Relaxed crystal structures

LiSnS2 (R-3m), relaxed in PBE:
{"group": "R-3m", "cell": {"a": 3.814, "c": 18.842}, "sites": [["Li", "3a", 0, 0, 0], ["Sn", "3b", 0, 0, 0.5], ["S", "6c", 0, 0, 0.253]]}

Sc2SnS (R-3m), relaxed in PBE:
{"group": "R-3m", "cell": {"a": 3.605, "c": 22.309}, "sites": [["Sn", "3a", 0, 0, 0], ["S", "3b", 0, 0, 0.5], ["Sc", "6c", 0, 0, 0.2327]]}

ScS (Fm-3m), relaxed in PBE:
{"group": "Fm-3m", "cell": {"a": 5.217}, "sites": [["Sc", "4a", 0, 0, 0], ["S", "4b", 0.5, 0.5, 0.5]]}

ScS (P63/mmc), relaxed in PBE:
{"group": "P6_3/mmc", "cell": {"a": 3.612, "c": 6.408}, "sites": [["Sc", "2a", 0, 0, 0], ["S", "2c", "1/3", "2/3", 0.25]]}

Sc4SnS3 (P-6m2), relaxed in PBE:
{"group": "P-6m2", "cell": {"a": 3.62, "c": 13.64}, "sites": [["Sn", "1c", "1/3", "2/3", 0], ["Sc", "2i", "2/3", "1/3", 0.1646], ["S", "2g", 0, 0, 0.2704], ["Sc", "2h", "1/3", "2/3", 0.3787], ["S", "1f", "2/3", "1/3", 0.5]]}

Ti5SnS4 (P-6m2), relaxed in PBE:
{"group": "P-6m2", "cell": {"a": 3.296, "c": 17.081}, "sites": [["Sn", "1a", 0, 0, 0], ["Ti", "2i", "2/3", "1/3", 0.1297], ["S", "2h", "1/3", "2/3", 0.2195], ["Ti", "2g", 0, 0, 0.3128], ["S", "2h", "1/3", "2/3", 0.4067], ["Ti", "1b", 0, 0, 0.5]]}
